Relaxed structures: Pm-3m TlBr(110) on P213 RuSi(110)

3 cells of TlBr(110) on 2 of RuSi(110), with [1-11] along [1-10]; the film is strained by −2.9% and −2.9% in the plane and +2.4% along its normal. The learned potential PET-MAD placed the film on the substrate, for up to three pairs of terminations. DFT then relaxed up to 6 Å on each side of the interface, with the rest of the substrate held and the rest of the film rigid, and the same atoms of each slab alone.

The interface (21 Br, 56 Ru, 56 Si and 21 Tl atoms), relaxed in r2SCAN+rVV10:
154
Lattice="0 6.6485 0 -9.4023 0 0 0 0 56" pbc="T T F"
Si -6.559 3.233 6.892
Si -1.858 3.233 6.892
Ru -8.878 2.634 7.415
Ru -4.176 2.634 7.415
Si -7.508 0.644 7.564
Si -2.806 0.644 7.564
Ru -5.184 0.105 8.162
Ru -0.482 0.105 8.162
Ru -7.497 4.997 8.287
Ru -2.796 4.997 8.287
Si -5.087 4.452 8.829
Si -0.386 4.452 8.829
Ru -6.482 2.418 9.102
Ru -1.78 2.418 9.102
Si -8.963 1.733 9.63
Si -4.262 1.733 9.63
Si -6.613 6.608 10.078
Si -1.912 6.608 10.078
Si -7.447 3.952 10.67
Si -2.746 3.952 10.67
Ru -8.857 5.855 10.674
Ru -4.156 5.855 10.674
Ru -5.256 3.335 11.486
Ru -0.555 3.335 11.486
Ru -7.604 1.663 11.561
Ru -2.903 1.663 11.561
Si -5.114 1.078 12.333
Si -0.413 1.078 12.333
Ru -6.487 5.785 12.333
Ru -1.786 5.785 12.333
Si -8.99 4.986 12.916
Si -4.288 4.986 12.916
Si -6.639 3.324 13.411
Si -1.938 3.324 13.411
Si -7.465 0.584 13.995
Si -2.763 0.584 13.995
Ru -8.838 2.525 13.995
Ru -4.136 2.525 13.995
Ru -5.266 0 14.794
Ru -0.565 0 14.794
Ru -7.616 4.986 14.858
Ru -2.915 4.986 14.858
Ru -6.487 2.461 15.657
Ru -1.786 2.461 15.657
Si -5.114 4.403 15.657
Si -0.413 4.403 15.657
Si -8.99 1.662 16.241
Si -4.288 1.662 16.241
Si -6.639 0 16.735
Si -1.938 0 16.735
Si -7.465 3.908 17.319
Si -2.763 3.908 17.319
Ru -8.838 5.85 17.319
Ru -4.136 5.85 17.319
Ru -5.266 3.324 18.118
Ru -0.565 3.324 18.118
Ru -7.616 1.662 18.183
Ru -2.915 1.662 18.183
Si -5.114 1.078 18.981
Si -0.413 1.078 18.981
Ru -6.487 5.785 18.981
Ru -1.786 5.785 18.981
Si -8.99 4.986 19.565
Si -4.288 4.986 19.565
Si -6.639 3.324 20.06
Si -1.938 3.324 20.06
Si -7.465 0.584 20.643
Si -2.763 0.584 20.643
Ru -8.838 2.525 20.643
Ru -4.136 2.525 20.643
Ru -5.266 0 21.442
Ru -0.565 0 21.442
Ru -7.616 4.986 21.507
Ru -2.915 4.986 21.507
Ru -6.487 2.461 22.305
Ru -1.786 2.461 22.305
Si -5.114 4.403 22.305
Si -0.413 4.403 22.305
Si -8.99 1.662 22.889
Si -4.288 1.662 22.889
Si -6.639 0 23.384
Si -1.938 0 23.384
Si -7.465 3.908 23.968
Si -2.763 3.908 23.968
Ru -8.838 5.85 23.968
Ru -4.136 5.85 23.968
Ru -7.609 1.657 24.828
Ru -2.905 1.654 24.802
Ru -5.263 3.322 24.758
Ru -0.555 3.318 24.752
Si -5.092 1.032 25.629
Si -0.4 1.037 25.63
Ru -6.511 5.779 25.618
Ru -1.794 5.775 25.598
Si -8.963 5.009 26.216
Si -4.28 5.015 26.222
Si -6.625 3.268 26.695
Si -1.903 3.256 26.699
Ru -4.097 2.527 27.208
Ru -8.857 2.521 27.266
Si -2.751 0.543 27.398
Si -7.415 0.547 27.464
Ru -5.161 6.628 27.995
Ru -0.511 6.599 28.003
Ru -7.55 4.9 28.139
Ru -2.865 4.897 28.111
Si -0.487 4.346 28.629
Ru -6.396 2.474 28.914
Si -5.104 4.416 28.868
Ru -1.829 2.395 29.065
Si -9.085 1.562 29.385
Si -4.221 1.673 29.372
Tl -2.246 6.215 30.731
Tl -7.882 5.063 31.086
Br -7.653 1.784 31.27
Br -1.671 3.071 31.654
Br -5.043 5.279 32.211
Tl -4.57 1.98 32.375
Tl -0.125 1.943 34.649
Br -0.068 5.261 34.567
Tl -3.12 4.279 34.769
Br -3.179 0.788 34.931
Br -6.399 2.915 34.877
Tl -6.423 6.205 34.955
Br -7.921 0.781 37.66
Tl -4.787 1.889 37.66
Br -1.653 2.997 37.66
Tl -7.921 4.105 37.66
Br -4.787 5.213 37.66
Tl -1.653 6.321 37.66
Br -3.22 0.781 40.522
Tl -0.086 1.889 40.522
Br -6.354 2.997 40.522
Tl -3.22 4.105 40.522
Br -0.086 5.213 40.522
Tl -6.354 6.321 40.522
Br -7.921 0.781 43.385
Tl -4.787 1.889 43.385
Br -1.653 2.997 43.385
Tl -7.921 4.105 43.385
Br -4.787 5.213 43.385
Tl -1.653 6.321 43.385
Br -3.223 0.793 46.3
Tl -0.085 1.901 46.293
Br -6.357 3.009 46.3
Tl -3.219 4.117 46.293
Br -0.089 5.225 46.3
Tl -6.353 6.333 46.293
Br -7.937 0.777 49.105
Tl -4.8 1.882 49.067
Br -1.668 2.994 49.105
Tl -7.934 4.099 49.067
Br -4.803 5.21 49.105
Tl -1.666 6.315 49.067

The strained slab of Pm-3m TlBr(110) alone (21 Br and 21 Tl atoms), relaxed in r2SCAN+rVV10:
42
Lattice="0 6.6485 0 -9.4023 0 0 0 0 30.24" pbc="T T F"
Br -7.969 0.761 6.54
Br -1.697 2.974 6.54
Br -4.837 5.194 6.541
Tl -4.831 1.869 6.559
Tl -7.966 4.081 6.558
Tl -1.696 6.299 6.558
Br -3.263 0.763 9.334
Tl -0.126 1.869 9.339
Br -6.398 2.98 9.334
Tl -3.261 4.085 9.336
Br -0.129 5.195 9.335
Tl -6.395 6.302 9.336
Br -7.954 0.757 12.255
Tl -4.82 1.865 12.255
Br -1.686 2.973 12.255
Tl -7.954 4.081 12.255
Br -4.82 5.189 12.255
Tl -1.686 6.297 12.255
Br -3.253 0.757 15.118
Tl -0.119 1.865 15.118
Br -6.387 2.973 15.118
Tl -3.253 4.081 15.118
Br -0.119 5.189 15.118
Tl -6.387 6.297 15.118
Br -7.954 0.757 17.98
Tl -4.82 1.865 17.98
Br -1.686 2.973 17.98
Tl -7.954 4.081 17.98
Br -4.82 5.189 17.98
Tl -1.686 6.297 17.98
Br -3.256 0.768 20.895
Tl -0.118 1.877 20.888
Br -6.39 2.985 20.895
Tl -3.252 4.093 20.888
Br -0.122 5.201 20.895
Tl -6.386 6.309 20.888
Br -7.97 0.753 23.7
Tl -4.833 1.858 23.662
Br -1.702 2.969 23.7
Tl -7.967 4.074 23.662
Br -4.836 5.185 23.7
Tl -1.699 6.29 23.662
